Relaxed structures from a DFT study of these cases:
- MoCl5 adsorbed on a full inhibitor layer of aniline (bound by aniline + OH* → C6H6N* + H2O; 3.6 per nm²) on wurtzite CoO(0001) with 5.7 bridging OH per nm² (a model of cobalt's native oxide)
- the reaction MoCl5 → MoCl4* + Cl* at a full inhibitor layer of aniline (bound by aniline + OH* → C6H6N* + H2O; 3.6 per nm²) on wurtzite CoO(0001) with 5.7 bridging OH per nm² (a model of cobalt's native oxide)
- the reaction MoCl5 → MoCl5* (between the inhibitors) at a full inhibitor layer of aniline (bound by aniline + OH* → C6H6N* + H2O; 3.6 per nm²) on wurtzite CoO(0001) with 5.7 bridging OH per nm² (a model of cobalt's native oxide)
- the reaction [C6H5N]H* + MoCl5 → [C6H5N]MoCl4* + HCl at a full inhibitor layer of aniline (bound by aniline + OH* → C6H6N* + H2O; 3.6 per nm²) on wurtzite CoO(0001) with 5.7 bridging OH per nm² (a model of cobalt's native oxide)
- MoCl5 adsorbed on a full inhibitor layer of aniline (bound by aniline + OH* → C6H6N* + H2O; 3.6 per nm²), less one molecule per cell, on wurtzite CoO(0001) with 5.7 bridging OH per nm² (a model of cobalt's native oxide)
- the reaction MoCl5 → MoCl4* + Cl* at a full inhibitor layer of aniline (bound by aniline + OH* → C6H6N* + H2O; 3.6 per nm²), less one molecule per cell, on wurtzite CoO(0001) with 5.7 bridging OH per nm² (a model of cobalt's native oxide)
- the reaction [C6H6N]* + MoCl5 → Cl* + [C6H6N]MoCl4 at a full inhibitor layer of aniline (bound by aniline + OH* → C6H6N* + H2O; 3.6 per nm²), less one molecule per cell, on wurtzite CoO(0001) with 5.7 bridging OH per nm² (a model of cobalt's native oxide)

They can include metastable forms and reference structures, such as a clean host or a free molecule. Learned potentials proposed many of the starting structures, and made any amorphous part.

A slab (C30Co48H41N5O51), relaxed in r2SCAN+rVV10 with the first 40 atoms held:
175
Lattice="12.7368 0 0 -6.3684 11.0304 0 0 0 27.5" pbc="T T F"
H 1.754 0.906 6
H 8.122 0.905 6.001
H 0.161 3.662 6
H 6.529 3.664 6.001
H -1.429 6.42 6.001
H 4.937 6.42 6
H -3.023 9.176 6.001
H 3.343 9.177 6.001
O 1.616 0.841 6.953
O 7.983 0.842 6.953
O 4.662 0.851 7.036
O 11.029 0.853 7.035
O 0.023 3.599 6.952
O 3.07 3.609 7.035
O 6.391 3.6 6.953
O 9.437 3.61 7.036
O -1.568 6.356 6.953
O 1.477 6.366 7.035
O 4.799 6.357 6.953
O 7.845 6.368 7.035
O -3.161 9.113 6.953
O -0.115 9.124 7.035
O 3.206 9.114 6.953
O 6.253 9.125 7.036
Co -0.131 1.685 7.573
Co 6.237 1.686 7.574
Co -1.722 4.443 7.574
Co 4.645 4.444 7.574
Co -3.314 7.199 7.574
Co 3.053 7.201 7.574
Co -4.906 9.958 7.574
Co 1.461 9.959 7.574
Co 3.227 1.888 7.74
Co 9.595 1.89 7.74
Co 1.635 4.645 7.739
Co 8.002 4.647 7.74
Co 0.044 7.403 7.741
Co 6.411 7.405 7.739
Co -1.549 10.16 7.74
Co 4.818 10.162 7.739
O -0.093 1.842 9.539
O 6.349 1.877 9.507
O 4.704 4.544 9.541
O 3.233 7.341 9.485
O -3.188 7.406 9.526
O 1.492 10.04 9.521
O -4.802 10.171 9.505
O -1.656 4.566 9.561
O 3.234 1.83 9.689
O 9.518 1.853 9.675
O 1.551 4.525 9.705
O 7.943 4.64 9.704
O 0.003 7.328 9.692
O 6.388 7.419 9.686
O -1.573 10.068 9.702
O 4.768 10.166 9.677
Co 7.904 0.872 10.103
Co 1.534 0.971 10.145
Co 4.797 6.395 10.138
Co 3.146 9.194 10.092
Co 6.32 3.684 10.228
Co -1.651 6.42 10.207
Co 1.649 6.419 10.189
Co -3.257 9.244 10.247
Co 4.836 0.894 10.32
Co -0.093 3.631 10.29
Co 7.996 6.507 10.321
Co 6.384 9.292 10.332
Co 11.086 0.962 10.419
Co 3.162 3.649 10.393
Co 9.506 3.671 10.388
Co -0.018 9.149 10.445
O 7.909 0.675 11.999
O 3.166 9.059 11.993
O 1.597 1.12 12.058
O 4.965 6.288 12.065
O 1.859 6.426 12.122
O 6.365 3.654 12.179
O -1.599 6.369 12.153
O -3.405 9.335 12.16
O 4.963 0.84 12.258
O -0.079 3.596 12.289
O 8.019 6.623 12.296
O 6.367 9.414 12.273
O 11.006 0.959 12.357
O 3.106 3.634 12.421
O 9.359 3.578 12.353
O -0.053 8.996 12.451
Co -1.728 4.5 12.706
Co 3.443 7.325 12.704
Co 1.62 9.937 12.746
Co 3.281 1.717 12.765
Co 6.551 1.792 12.791
Co 4.788 4.553 12.818
Co 1.483 4.654 12.846
Co 0.134 7.064 12.834
Co 6.353 7.524 12.761
Co -3.081 7.577 12.82
Co -0.018 1.752 12.925
Co 7.861 4.759 12.869
Co 4.613 10.069 12.966
Co 9.246 1.634 13.127
Co -1.733 10.006 13.123
Co -4.87 10.435 13.071
O 4.785 8.145 13.983
O 3.238 0.158 14.061
O 2.984 10.702 14.084
H -2.071 5.648 14.333
N 7.663 2.136 14.449
N 0.612 5.793 14.384
N -2.051 8.275 14.419
N 0.21 0.527 14.526
H -1.124 7.845 14.469
H 12.051 0.049 14.648
H 7.75 3.134 14.641
H 5.391 3.485 14.66
N 7.458 5.235 14.75
H 0.348 10.671 14.789
H 1.45 6.089 14.884
H 4.792 7.934 14.923
H 3.183 0.202 15.024
C 5.156 4.487 15.03
C -1.583 4.901 14.971
H 2.803 10.703 15.029
H 8.096 5.933 15.131
H 2.28 2.06 15.237
C -0.21 5.059 15.245
C 6.25 5.363 15.335
H -4.447 9.153 15.301
H 3.094 4.009 15.382
H 9.291 4.029 15.547
C 3.891 4.711 15.606
C 6.789 0.222 15.709
C 7.28 1.536 15.655
C -2.541 8.235 15.729
C 0.655 0.791 15.825
C 10.345 4.095 15.777
C 1.794 1.571 16.076
C -3.811 8.719 16.07
C 6.002 6.379 16.298
C 0.285 4.426 16.394
C 3.66 5.777 16.456
H -0.782 7.279 16.517
H 1.332 4.519 16.648
H 6.834 7.004 16.601
H 7.668 3.285 16.848
C 4.75 6.578 16.833
C -1.766 7.669 16.759
H 5.428 10.742 16.783
C -0.026 0.278 16.942
C 7.322 2.257 16.862
C -1.873 3.448 16.883
H 2.686 5.957 16.892
H -0.398 9.681 16.907
C -0.003 10.689 16.905
C -0.533 3.653 17.201
C 2.292 1.735 17.36
C -4.266 8.648 17.381
H 3.196 2.317 17.508
H 10.234 2.82 17.5
H 4.606 7.368 17.563
H 7.493 9.046 17.616
C 6.415 0.386 18.089
C 6.895 1.691 18.054
H -0.104 3.177 18.073
C -2.232 7.588 18.06
C 0.452 0.475 18.229
C -3.491 8.083 18.386
C 1.633 1.176 18.451
H -1.607 7.134 18.82
H 6.928 2.283 18.961
H -0.3 10.975 19.015
H 12.639 0.061 19.068
H -3.862 8.03 19.402
H 2.021 1.302 19.453

A slab (C30Cl5Co48H41MoN5O51, net moment 1 μB), relaxed in r2SCAN+rVV10 with the first 40 atoms held:
181
Lattice="12.7368 0 0 -6.3684 11.0304 0 0 0 27.5" pbc="T T F"
H 1.754 0.906 6
H 8.122 0.905 6.001
H 0.161 3.662 6
H 6.529 3.664 6.001
H -1.429 6.42 6.001
H 4.937 6.42 6
H -3.023 9.176 6.001
H 3.343 9.177 6.001
O 1.616 0.841 6.953
O 7.983 0.842 6.953
O 4.662 0.851 7.036
O 11.029 0.853 7.035
O 0.023 3.599 6.952
O 3.07 3.609 7.035
O 6.391 3.6 6.953
O 9.437 3.61 7.036
O -1.568 6.356 6.953
O 1.477 6.366 7.035
O 4.799 6.357 6.953
O 7.845 6.368 7.035
O -3.161 9.113 6.953
O -0.115 9.124 7.035
O 3.206 9.114 6.953
O 6.253 9.125 7.036
Co -0.131 1.685 7.573
Co 6.237 1.686 7.574
Co -1.722 4.443 7.574
Co 4.645 4.444 7.574
Co -3.314 7.199 7.574
Co 3.053 7.201 7.574
Co -4.906 9.958 7.574
Co 1.461 9.959 7.574
Co 3.227 1.888 7.74
Co 9.595 1.89 7.74
Co 1.635 4.645 7.739
Co 8.002 4.647 7.74
Co 0.044 7.403 7.741
Co 6.411 7.405 7.739
Co -1.549 10.16 7.74
Co 4.818 10.162 7.739
O -0.065 1.83 9.526
O 6.398 1.913 9.518
O -1.636 4.568 9.546
O 4.739 4.571 9.533
O 3.156 7.342 9.51
O -3.215 7.367 9.543
O 1.502 10.022 9.533
O -4.821 10.103 9.517
O 3.228 1.798 9.66
O 9.493 1.825 9.678
O 1.555 4.578 9.681
O 7.919 4.659 9.697
O -0.038 7.29 9.686
O 6.349 7.424 9.688
O -1.631 10.07 9.689
O 4.769 10.14 9.701
Co 1.546 0.912 10.115
Co 7.888 0.841 10.164
Co 4.863 0.909 10.245
Co -0.05 3.642 10.248
Co 4.742 6.429 10.155
Co 3.138 9.168 10.168
Co 3.161 3.653 10.275
Co 6.321 3.711 10.283
Co 9.5 3.684 10.287
Co -1.677 6.408 10.263
Co 1.598 6.433 10.321
Co 7.945 6.516 10.348
Co -3.279 9.188 10.292
Co 11.105 0.965 10.355
Co -0.062 9.121 10.367
Co 6.379 9.263 10.406
O 1.671 0.967 12.016
O 7.972 0.57 12.08
O 4.847 6.327 12.073
O 3.243 9.077 12.105
O 5.091 0.966 12.173
O 0.002 3.54 12.205
O 3.059 3.537 12.223
O -1.69 6.294 12.209
O 1.708 6.456 12.245
O -3.367 9.229 12.215
O 11.041 1.058 12.325
O 9.372 3.639 12.254
O 6.401 3.779 12.271
O 7.875 6.64 12.318
O -0.187 8.982 12.337
O 6.365 9.371 12.384
Co -1.648 4.446 12.593
Co 3.336 1.691 12.68
Co 4.675 4.512 12.726
Co 1.557 9.791 12.718
Co 6.685 1.894 12.779
Co -1.699 10.118 12.815
Co 4.663 10.197 12.782
Co 0.125 1.708 12.898
Co 9.318 1.74 12.906
Co 3.32 7.275 12.933
Co 6.215 7.496 12.851
Co 1.517 4.581 13
Co 7.927 4.802 12.955
Co -0.023 7.072 13.02
Co -3.193 7.481 12.994
Co -4.796 10.413 13.21
O 3.401 0.092 13.993
H -1.225 3.403 14.119
N 7.998 2.16 14.377
O 4.736 7.654 14.422
H 6.238 0.14 14.537
N 0.474 5.522 14.483
N 0.488 0.639 14.564
H 8.291 3.11 14.615
N -2.181 7.561 14.609
Cl 3.58 4.917 14.691
H -1.482 6.821 14.683
O 4.218 10.326 14.725
H 12.389 0.131 14.843
H 2.575 2.361 14.818
N 8.495 5.181 14.777
H 4.778 6.763 14.822
Cl 1.662 8.746 14.8
H 3.47 0.239 14.946
H 9.488 5.395 14.861
H 1.192 6.058 14.972
H 10.171 0.109 15.058
C -1.172 3.816 15.132
H 5.989 4.665 15.26
C 6.445 0.625 15.49
C -0.225 4.799 15.459
H -4.229 9.03 15.52
C 7.395 1.647 15.553
C 1.03 1.176 15.753
C 2.149 2.017 15.757
H 10.18 2.327 15.804
C -2.295 8.14 15.861
C 7.892 5.351 15.978
C 10.863 3.114 16.105
C 6.52 5.054 16.119
Mo 3.979 8.866 16.054
C -3.423 8.885 16.236
H -0.377 7.445 16.529
H -1.374 10.487 16.527
C 5.74 0.232 16.613
C 7.651 2.222 16.805
C 0.009 5.004 16.83
C -1.285 7.95 16.824
C 2.729 2.445 16.943
H 8.385 3.01 16.892
H 3.615 3.066 16.898
H 12.261 0.317 17.031
C 0.442 0.89 16.993
H -3.057 5.957 17.043
Cl 6.037 8.664 16.972
H 0.78 5.706 17.126
C 8.618 5.759 17.126
Cl 2.978 7.138 17.24
C 5.889 5.192 17.335
C -1.668 3.376 17.447
H 4.834 4.969 17.42
C -3.547 9.374 17.53
Cl 3.24 10.539 17.524
C 5.982 0.832 17.844
C -0.703 4.318 17.798
H -4.427 9.941 17.797
C 6.954 1.817 17.932
C -1.426 8.417 18.117
C 1.008 1.336 18.177
C 2.176 2.09 18.167
H 10.533 2.814 18.202
C 7.974 5.893 18.339
C 6.609 5.621 18.452
C -2.566 9.127 18.484
H 5.415 0.525 18.713
H -0.483 4.505 18.842
H -0.625 8.252 18.83
H 7.17 2.291 18.883
H 0.524 1.087 19.115
H 2.632 2.421 19.092
H 8.538 6.219 19.204
H 6.106 5.743 19.404
H -2.684 9.502 19.494

A slab (C30Co48H41N5O51), relaxed in r2SCAN+rVV10 with the first 40 atoms held:
175
Lattice="12.7368 0 0 -6.3684 11.0304 0 0 0 27.5" pbc="T T F"
H 1.754 0.906 6
H 8.122 0.905 6.001
H 0.161 3.662 6
H 6.529 3.664 6.001
H -1.429 6.42 6.001
H 4.937 6.42 6
H -3.023 9.176 6.001
H 3.343 9.177 6.001
O 1.616 0.841 6.953
O 7.983 0.842 6.953
O 4.662 0.851 7.036
O 11.029 0.853 7.035
O 0.023 3.599 6.952
O 3.07 3.609 7.035
O 6.391 3.6 6.953
O 9.437 3.61 7.036
O -1.568 6.356 6.953
O 1.477 6.366 7.035
O 4.799 6.357 6.953
O 7.845 6.368 7.035
O -3.161 9.113 6.953
O -0.115 9.124 7.035
O 3.206 9.114 6.953
O 6.253 9.125 7.036
Co -0.131 1.685 7.573
Co 6.237 1.686 7.574
Co -1.722 4.443 7.574
Co 4.645 4.444 7.574
Co -3.314 7.199 7.574
Co 3.053 7.201 7.574
Co -4.906 9.958 7.574
Co 1.461 9.959 7.574
Co 3.227 1.888 7.74
Co 9.595 1.89 7.74
Co 1.635 4.645 7.739
Co 8.002 4.647 7.74
Co 0.044 7.403 7.741
Co 6.411 7.405 7.739
Co -1.549 10.16 7.74
Co 4.818 10.162 7.739
O -0.091 1.864 9.536
O 6.309 1.853 9.533
O -1.728 4.61 9.52
O 4.686 4.559 9.526
O 3.218 7.334 9.501
O -3.141 7.396 9.491
O -4.838 10.142 9.521
O 1.528 10.056 9.526
O 3.197 1.799 9.705
O 9.544 1.836 9.699
O 1.547 4.56 9.678
O 7.893 4.604 9.688
O 0.033 7.353 9.709
O 6.373 7.407 9.684
O -1.509 10.135 9.697
O 4.812 10.169 9.699
Co 7.899 0.887 10.116
Co 3.178 9.194 10.098
Co -3.198 9.254 10.089
Co 1.504 0.951 10.186
Co -0.124 3.698 10.172
Co 6.277 3.663 10.231
Co -1.613 6.44 10.214
Co 4.788 6.405 10.176
Co 8.01 6.496 10.231
Co 3.118 3.638 10.345
Co 1.655 6.421 10.286
Co 4.796 0.919 10.44
Co 9.459 3.665 10.355
Co 6.377 9.238 10.418
Co 11.125 0.956 10.466
Co 0.012 9.178 10.461
O 7.871 0.725 12.023
O 3.22 9.079 12.004
O -3.223 9.255 11.987
O 1.446 1.033 12.126
O -0.258 3.868 12.102
O 4.949 6.254 12.119
O 8.127 6.582 12.143
O 6.308 3.686 12.214
O -1.536 6.448 12.185
O 1.832 6.369 12.213
O 4.86 0.889 12.402
O 11.101 0.968 12.431
O 2.977 3.566 12.362
O 9.259 3.589 12.397
Co 4.593 4.442 12.441
Co -1.95 4.631 12.439
O 6.383 9.209 12.391
O -0.042 9.075 12.479
Co 3.426 7.323 12.714
Co 1.668 9.969 12.73
Co -4.756 10.225 12.693
Co 6.498 1.828 12.841
Co -0.063 2.051 12.824
Co -3.07 7.545 12.804
Co 7.746 4.828 12.911
Co 0.144 7.169 12.923
Co 3.111 1.707 13.015
Co 9.263 1.649 13.13
Co 1.313 4.657 13.131
Co 6.428 7.28 13.064
Co 4.682 10.043 13.061
Co -1.742 9.999 13.158
O -3.377 10.937 14.006
O 4.672 8.113 14.071
O 3.028 10.748 14.067
N 0.729 3.078 14.39
N 7.688 2.181 14.461
N 7.174 5.979 14.497
N -2.281 8.226 14.504
N 0.682 6.166 14.569
H 0.362 10.72 14.637
H 7.795 3.165 14.712
H 3.367 3.372 14.69
H -1.759 5.12 14.735
H 8.072 6.403 14.74
H -4.868 8.914 14.742
H 4.62 5.291 14.822
H 1.593 6.547 14.826
H -1.406 7.765 14.752
H -0.128 3.385 14.852
H 4.619 7.95 15.018
H 2.849 10.712 15.012
H -3.493 10.973 14.963
C 2.929 2.61 15.33
C 1.528 2.47 15.358
C 6.895 0.171 15.601
C 7.385 1.486 15.639
C -1.247 5.2 15.696
C 6.544 5.657 15.707
C 0.028 5.784 15.74
C -3.003 8.385 15.694
C -4.36 8.756 15.691
C 5.187 5.312 15.752
H 4.813 2.088 16.227
C 3.738 1.95 16.261
H -0.112 1.601 16.444
C 0.969 1.694 16.389
H -0.147 9.493 16.687
H 9.902 4.255 16.771
C -1.859 4.722 16.845
H 6.616 9.195 16.813
C 0.232 10.505 16.762
C 7.526 2.082 16.902
C 7.247 5.717 16.919
H 8.29 6.018 16.91
C -5.075 8.912 16.867
H 7.85 3.115 16.963
H 3.515 4.753 16.967
C 4.562 5.03 16.96
C 0.638 5.915 16.998
H -1.395 7.788 16.997
C -2.419 8.14 16.95
H 1.619 6.378 17.062
C 3.171 1.15 17.238
C 1.777 1.06 17.314
H 3.797 0.623 17.947
C 6.756 0.075 18.007
H 1.325 0.469 18.1
C 7.208 1.389 18.062
C -1.235 4.841 18.082
C 6.618 5.436 18.123
C 0.014 5.451 18.147
C -3.138 8.3 18.126
C -4.469 8.698 18.101
C 5.273 5.085 18.155
H 0.143 10.563 18.911
H 7.311 1.89 19.018
H -1.713 4.465 18.978
H 7.189 5.5 19.043
H -5.033 8.81 19.019
H 4.782 4.859 19.093
H 0.516 5.559 19.102
H -2.648 8.094 19.072

A slab (C30Cl4Co48H40MoN5O51, net moment 1 μB), relaxed in r2SCAN+rVV10 with the first 40 atoms held:
179
Lattice="12.7368 0 0 -6.3684 11.0304 0 0 0 27.5" pbc="T T F"
H 1.754 0.906 6
H 8.122 0.905 6.001
H 0.161 3.662 6
H 6.529 3.664 6.001
H -1.429 6.42 6.001
H 4.937 6.42 6
H -3.023 9.176 6.001
H 3.343 9.177 6.001
O 1.616 0.841 6.953
O 7.983 0.842 6.953
O 4.662 0.851 7.036
O 11.029 0.853 7.035
O 0.023 3.599 6.952
O 3.07 3.609 7.035
O 6.391 3.6 6.953
O 9.437 3.61 7.036
O -1.568 6.356 6.953
O 1.477 6.366 7.035
O 4.799 6.357 6.953
O 7.845 6.368 7.035
O -3.161 9.113 6.953
O -0.115 9.124 7.035
O 3.206 9.114 6.953
O 6.253 9.125 7.036
Co -0.131 1.685 7.573
Co 6.237 1.686 7.574
Co -1.722 4.443 7.574
Co 4.645 4.444 7.574
Co -3.314 7.199 7.574
Co 3.053 7.201 7.574
Co -4.906 9.958 7.574
Co 1.461 9.959 7.574
Co 3.227 1.888 7.74
Co 9.595 1.89 7.74
Co 1.635 4.645 7.739
Co 8.002 4.647 7.74
Co 0.044 7.403 7.741
Co 6.411 7.405 7.739
Co -1.549 10.16 7.74
Co 4.818 10.162 7.739
O 6.396 1.921 9.477
O 4.646 4.508 9.548
O 3.21 7.349 9.481
O -3.137 7.418 9.51
O 1.486 10.077 9.514
O -0.054 1.826 9.597
O -1.64 4.552 9.551
O -4.801 10.143 9.554
O 3.092 1.82 9.699
O 9.575 1.846 9.697
O 1.518 4.526 9.699
O 7.968 4.609 9.686
O -0.021 7.362 9.68
O 6.341 7.361 9.656
O -1.582 10.097 9.697
O 4.776 10.179 9.673
Co 7.93 0.904 10.101
Co 4.801 0.975 10.121
Co 4.753 6.366 10.149
Co 3.144 9.211 10.062
Co 6.309 3.724 10.197
Co -1.628 6.407 10.216
Co 1.611 6.425 10.175
Co 8.001 6.505 10.205
Co -0.092 3.631 10.342
Co -3.235 9.219 10.27
Co 6.354 9.219 10.302
Co 1.492 0.902 10.36
Co 3.094 3.639 10.431
Co 9.519 3.663 10.39
Co -0.014 9.173 10.428
Co 11.128 0.947 10.482
O 7.914 0.761 11.999
O 4.969 1.124 12.029
O 3.135 9.129 11.954
O 6.36 3.768 12.134
O -1.509 6.231 12.149
O 4.869 6.257 12.065
O 1.726 6.474 12.076
O 8.109 6.68 12.103
O 6.301 9.202 12.221
O -3.191 9.299 12.234
O 1.539 0.91 12.371
O 11.086 0.937 12.441
O -0.023 3.607 12.395
O 9.316 3.621 12.428
O -0.085 9.09 12.438
O 2.97 3.604 12.462
Co -1.741 4.388 12.525
Co 3.35 7.346 12.587
Co 6.579 1.931 12.735
Co 4.682 4.503 12.735
Co 1.612 10.004 12.722
Co -1.587 10.312 12.757
Co 3.283 1.702 12.855
Co 7.804 4.898 12.869
Co -3.014 7.456 12.864
Co -4.861 10.052 12.932
Co 1.448 4.777 13.046
Co 0.019 7.167 12.998
Co 6.371 7.316 12.952
Co 4.629 9.999 13.044
Co -0.052 1.772 13.149
Co 9.254 1.667 13.184
O 4.61 8.102 13.915
O 2.947 10.783 14.027
O 3.912 0.312 14.203
N 7.646 2.275 14.431
H 5.374 3.735 14.413
N 7.015 5.896 14.42
H 1.889 6.704 14.378
N 1.003 6.196 14.475
H 7.795 3.27 14.608
H -2.075 6.079 14.568
N -2.322 7.069 14.588
H 4.554 0.63 14.853
H 7.713 6.456 14.914
H 4.57 8.086 14.881
H 0.468 10.772 14.859
C 5.03 4.6 15.002
H 2.848 10.672 14.982
N -0.083 1.549 15.126
Cl 7.126 9.634 15.145
C 5.961 5.625 15.282
H 2.425 0.659 15.358
H 3.182 3.652 15.541
C 7.194 1.725 15.639
C 6.799 0.382 15.739
C 3.875 4.451 15.776
C 0.645 6.363 15.825
H -2.352 9.443 15.754
H -0.786 4.781 15.858
C -2.826 7.356 15.853
C 2.14 1.336 16.146
C 0.871 1.943 16.117
H 1.965 8.039 16.09
Mo 12.002 0.304 16.346
H 9.308 5.332 16.28
C -0.3 5.556 16.444
C 5.731 6.423 16.416
C -2.769 8.656 16.373
C 1.24 7.39 16.572
Cl 4.098 9.569 16.564
H 7.392 3.561 16.744
C -3.394 6.351 16.66
H 6.442 7.203 16.663
C 7.111 2.513 16.799
C 3.638 5.285 16.853
H -0.26 9.826 16.999
C 0.024 10.871 16.953
Cl 10.248 1.652 17.12
H 3.974 1.091 17.214
C 2.998 1.564 17.199
C 0.497 2.79 17.177
H -0.49 3.212 17.188
C 4.594 6.246 17.184
H 2.738 5.183 17.441
C -3.243 8.93 17.645
C -0.617 5.743 17.784
C 8.861 6.635 17.929
C 0.928 7.573 17.907
C 6.701 1.971 18.006
H 4.433 6.891 18.041
H -3.191 9.943 18.026
C 6.351 0.627 18.099
C 1.361 2.995 18.241
C 2.605 2.381 18.259
H -1.358 5.104 18.25
C -3.802 7.927 18.435
Cl -6.21 10.788 18.381
H 8.429 5.838 18.526
C -0.005 6.743 18.527
H 1.411 8.371 18.46
H 6.667 2.605 18.885
H 6.044 0.197 19.045
H 3.278 2.539 19.094
H 1.048 3.633 19.059
H -4.179 8.156 19.423
H -0.264 6.886 19.568

A slab (C24Cl5Co48H36MoN4O52, net moment 1 μB), relaxed in r2SCAN+rVV10 with the first 40 atoms held:
170
Lattice="12.7368 0 0 -6.3684 11.0304 0 0 0 27.5" pbc="T T F"
H 1.754 0.906 6
H 8.122 0.905 6.001
H 0.161 3.662 6
H 6.529 3.664 6.001
H -1.429 6.42 6.001
H 4.937 6.42 6
H -3.023 9.176 6.001
H 3.343 9.177 6.001
O 1.616 0.841 6.953
O 7.983 0.842 6.953
O 4.662 0.851 7.036
O 11.029 0.853 7.035
O 0.023 3.599 6.952
O 3.07 3.609 7.035
O 6.391 3.6 6.953
O 9.437 3.61 7.036
O -1.568 6.356 6.953
O 1.477 6.366 7.035
O 4.799 6.357 6.953
O 7.845 6.368 7.035
O -3.161 9.113 6.953
O -0.115 9.124 7.035
O 3.206 9.114 6.953
O 6.253 9.125 7.036
Co -0.131 1.685 7.573
Co 6.237 1.686 7.574
Co -1.722 4.443 7.574
Co 4.645 4.444 7.574
Co -3.314 7.199 7.574
Co 3.053 7.201 7.574
Co -4.906 9.958 7.574
Co 1.461 9.959 7.574
Co 3.227 1.888 7.74
Co 9.595 1.89 7.74
Co 1.635 4.645 7.739
Co 8.002 4.647 7.74
Co 0.044 7.403 7.741
Co 6.411 7.405 7.739
Co -1.549 10.16 7.74
Co 4.818 10.162 7.739
O -0.098 1.851 9.542
O 6.33 1.857 9.515
O 4.697 4.539 9.528
O -1.681 4.581 9.539
O -3.185 7.337 9.529
O 3.217 7.352 9.489
O 1.518 10.04 9.524
O -4.769 10.125 9.512
O 9.539 1.83 9.685
O 3.165 1.851 9.681
O 1.551 4.551 9.678
O 7.945 4.606 9.696
O -0.024 7.347 9.7
O 6.374 7.391 9.683
O -1.562 10.123 9.709
O 4.809 10.179 9.68
Co 7.908 0.876 10.111
Co 4.768 6.38 10.147
Co 3.182 9.202 10.114
Co 1.512 0.944 10.169
Co -0.089 3.668 10.241
Co 6.302 3.675 10.21
Co 1.628 6.43 10.225
Co -3.208 9.182 10.17
Co 4.768 0.963 10.345
Co -1.634 6.404 10.264
Co 7.97 6.464 10.307
Co 6.393 9.258 10.338
Co 9.504 3.646 10.378
Co 3.134 3.675 10.411
Co -0.008 9.169 10.438
Co 11.108 0.951 10.473
O 7.884 0.698 12.001
O 3.255 9.12 12.013
O 1.462 0.898 12.078
O 6.366 3.675 12.149
O 4.903 6.23 12.074
O 1.79 6.449 12.124
O -3.163 9.067 12.086
O -0.094 3.751 12.206
O -1.557 6.346 12.24
O 4.768 1.033 12.295
O 7.956 6.544 12.264
O 6.424 9.269 12.278
O 11.03 0.978 12.396
O 9.335 3.551 12.38
O 3.079 3.669 12.354
Co -1.792 4.482 12.517
O -0.091 9.079 12.462
Co 3.409 7.332 12.644
Co 1.649 9.942 12.726
Co 6.488 1.812 12.754
Co 4.747 4.489 12.846
Co 6.296 7.41 12.816
Co -4.681 10.152 12.784
Co -1.717 10.163 12.845
Co -0.04 1.889 12.921
Co 7.844 4.705 12.919
Co 0.104 7.148 12.953
Co -3.154 7.356 12.963
Co 2.987 1.794 13.053
Co 1.453 4.658 13.137
Co 9.251 1.566 13.239
Co 4.699 10.044 13.17
O 4.756 8.047 14.022
O -3.225 10.921 14.032
O 1.413 2.7 14.138
O 2.932 10.665 14.09
N 7.576 2.031 14.435
H 1.858 6.705 14.382
N 1.001 6.153 14.496
H -0.017 10.687 14.472
H 5.486 3.287 14.555
H 7.756 2.989 14.739
N 7.431 5.126 14.758
N -2.629 7.227 14.773
Cl 6.173 10.974 14.887
C 5.187 4.222 15.036
H -1.832 6.621 14.962
H 4.754 7.892 14.974
H -4.797 8.747 15.024
H 2.799 10.583 15.042
H -3.317 10.79 14.983
H 1.299 2.507 15.077
Cl 10.634 2.658 15.168
H 8.078 5.782 15.19
C 6.231 5.136 15.39
C 6.55 0.067 15.463
H 3.228 3.476 15.512
C 7.211 1.3 15.57
C 3.972 4.228 15.748
C 0.75 6.189 15.883
C -3.117 7.747 15.944
H -0.154 4.256 15.96
C -4.269 8.558 15.957
H 1.62 8.143 16.131
C 5.958 6.053 16.438
C 0.161 5.112 16.543
H -0.775 9.464 16.466
C 1.171 7.293 16.639
C -0.247 10.404 16.582
C 3.729 5.145 16.749
H 6.739 6.744 16.737
Mo 11.403 1.171 16.775
C 7.452 1.8 16.859
H 7.965 2.749 16.97
C 4.742 6.054 17.087
C -4.758 9.083 17.142
H 7.084 9.691 17.118
H -1.619 6.845 17.2
C -2.495 7.479 17.183
Cl 3.966 10.215 17.23
H 2.796 5.134 17.294
Cl 0.802 1.686 17.419
C 0.034 5.118 17.929
H 4.575 6.764 17.891
C -0.007 10.919 17.854
C 7.033 1.1 17.981
C 1.043 7.299 18.018
H -0.41 4.265 18.424
C -2.991 8.01 18.359
C -4.123 8.822 18.353
Cl 10.464 2.284 18.568
H 1.387 8.16 18.579
C 0.482 6.204 18.673
H -0.35 10.382 18.73
H 7.236 1.509 18.963
H -2.487 7.782 19.292
H -4.511 9.239 19.274
H 0.391 6.198 19.752
